Relaxed point defects in SbAsSe3 (Pnma)

Each is one defect in a periodic cell, named by the atoms that it adds and removes. Nearby atoms may have rearranged, and its site needn't be the most stable one. Unless it was free, the lattice is the bulk crystal's, which may come from another functional.

One Sb vacancy (As12Sb11Se36), relaxed in r2SCAN+D4:
59
Lattice="9.6829 3.872 0 0 11.6159 0 19.3658 11.6159 13.8693" pbc="T T T"
Se 7.961 10.599 0.341
Se 7.851 6.911 0.379
Se 8.806 14.887 0.356
As 3.231 6.722 0.538
As 3.339 2.741 1.045
As 3.487 10.64 0.988
Se 4.88 4.56 1.531
Se 4.972 8.796 1.629
Se 4.844 12.551 1.841
Sb 10.179 12.655 2.01
Sb 10.104 8.645 2.093
Se 11.71 10.612 2.925
Se 11.795 14.404 3.027
Se 11.727 6.817 3.07
Se 6.768 6.766 3.992
Se 6.747 10.668 4.046
Se 6.757 14.519 4.053
Sb 14.803 12.597 4.997
Sb 14.736 8.696 5.056
Sb 14.732 16.471 5.122
Se 9.665 8.762 5.227
Se 9.653 12.595 5.191
Se 9.67 16.418 5.212
As 17.875 10.592 6.095
As 17.935 14.536 6.097
As 17.923 18.416 6.085
Se 12.872 10.63 6.547
Se 12.981 14.503 6.506
Se 12.96 18.446 6.552
Se 16.132 8.749 7.257
Se 16.105 12.556 7.279
Se 16.088 16.474 7.369
As 11.153 8.805 7.669
As 11.109 12.599 7.733
As 11.066 16.443 7.687
Se 19.342 10.582 8.547
Se 19.385 14.575 8.6
Se 19.379 18.417 8.628
Sb 14.327 14.548 8.735
Sb 14.228 10.677 8.811
Sb 14.239 18.415 8.873
Se 22.21 12.61 9.799
Se 22.249 16.483 9.776
Se 22.326 20.335 9.818
Se 17.541 12.586 10.829
Se 17.405 16.464 10.925
Se 17.358 20.319 10.865
Sb 19.163 22.291 11.626
Sb 18.994 18.33 11.978
Sb 18.971 14.471 12.067
Se 24.096 14.535 12.051
Se 24.105 18.23 12.193
Se 24.137 22.527 12.172
As 25.531 24.294 12.866
As 25.404 16.385 13.105
As 25.757 20.384 13.295
Se 21.115 20.209 13.529
Se 20.98 16.486 13.557
Se 20.297 12.444 13.662

One As vacancy (As11Sb12Se36, net moment 1 μB), relaxed in r2SCAN+D4:
59
Lattice="9.6829 3.872 0 0 11.6159 0 19.3658 11.6159 13.8693" pbc="T T T"
Se 8.066 6.753 0.386
Se 8.098 10.667 0.439
Se 8.075 14.548 0.354
As 3.421 2.891 0.68
As 3.455 6.787 0.694
As 3.418 10.666 0.672
Se 4.896 4.873 1.605
Se 4.868 8.674 1.641
Se 4.881 12.607 1.605
Sb 9.993 8.717 1.862
Sb 10.023 12.59 1.895
Sb 10.059 4.844 1.969
Se 11.684 6.796 2.902
Se 11.64 10.645 2.884
Se 11.689 14.52 2.921
Se 6.695 10.635 4.043
Se 6.721 14.531 4.019
Se 6.781 6.772 4.143
Se 9.693 8.736 5.138
Sb 14.663 8.684 5.145
Sb 14.67 16.461 5.096
Se 9.674 12.576 5.175
Sb 14.629 12.597 5.186
Se 9.716 16.451 5.167
As 17.927 18.405 5.944
As 8.346 6.79 5.965
As 17.913 14.518 5.969
Se 12.997 14.527 6.507
Se 12.914 18.385 6.497
Se 12.929 10.608 6.568
Se 16.055 8.666 7.349
Se 16.086 16.48 7.289
Se 16.073 12.586 7.364
As 11.145 12.609 7.805
As 20.651 12.684 8.013
Se 20.489 20.276 8.232
Sb 14.339 14.557 8.743
Se 19.383 14.631 8.686
Sb 14.298 18.422 8.669
Sb 14.329 10.665 8.779
Se 19.32 18.291 8.757
Se 22.266 12.602 9.833
Se 22.344 16.482 9.806
Se 22.205 20.309 9.877
Se 17.446 12.583 10.913
Se 17.46 20.334 10.94
Se 17.453 16.47 10.988
Sb 19.066 14.524 11.978
Sb 19.084 18.4 12.03
Sb 19.052 22.268 11.962
Se 24.211 14.507 12.207
Se 24.223 18.438 12.213
Se 24.207 22.257 12.22
As 25.661 16.466 13.148
As 25.627 24.218 13.136
As 25.639 20.32 13.192
Se 20.983 16.442 13.445
Se 21.038 12.579 13.516
Se 20.996 20.367 13.476

One Sb vacancy (As12Sb11Se36), relaxed in r2SCAN+rVV10:
59
Lattice="-9.6196 -3.872 0 0 -11.616 0 -19.2392 -11.616 13.866" pbc="T T T"
Se -1.687 -4.889 0.333
Se -1.808 -8.586 0.384
Se -0.89 -0.61 0.363
As -6.378 -8.734 0.588
As -6.285 -12.737 1.042
As -6.178 -4.843 0.985
Se -4.742 -10.919 1.542
Se -4.688 -6.698 1.633
Se -4.778 -2.95 1.829
Sb -9.207 -10.72 2.091
Sb -9.145 -6.696 2.067
Se -7.617 -8.743 2.971
Se -7.52 -4.932 3.038
Se -7.565 -12.537 3.074
Se -12.537 -16.453 4.03
Se -12.567 -12.587 4.009
Se -12.468 -8.721 4.019
Sb -14.135 -18.387 4.991
Sb -14.196 -10.659 5.005
Sb -14.289 -14.514 5.139
Se -9.661 -14.53 5.129
Se -9.622 -6.7 5.227
Se -9.608 -10.71 5.3
As -11.015 -16.418 6.075
As -11.061 -12.639 6.092
As -11.15 -8.697 6.19
Se -15.971 -16.469 6.531
Se -16.002 -12.548 6.537
Se -16.096 -8.74 6.55
Se -12.82 -18.441 7.299
Se -12.892 -14.511 7.34
Se -12.836 -10.604 7.262
As -17.853 -18.393 7.676
As -17.893 -14.544 7.659
As -17.786 -10.531 7.657
Se -19.241 -20.272 8.593
Se -19.285 -16.457 8.576
Se -19.274 -12.647 8.565
Sb -14.71 -16.44 8.83
Sb -14.687 -8.696 8.776
Sb -14.72 -12.57 8.87
Se -16.415 -18.378 9.773
Se -16.414 -10.626 9.802
Se -16.31 -14.517 9.871
Se -21.042 -22.262 10.831
Se -21.167 -18.401 10.928
Se -21.217 -14.534 10.857
Sb -19.426 -12.563 11.62
Se -24.157 -24.174 12.042
Sb -19.571 -16.529 11.972
Sb -19.593 -20.389 12.077
Se -24.162 -20.482 12.211
Se -24.112 -16.191 12.158
As -22.712 -14.421 12.855
As -22.844 -22.332 13.108
As -22.503 -18.335 13.271
Se -27.259 -22.245 13.579
Se -27.137 -18.512 13.569
Se -27.925 -26.288 13.695
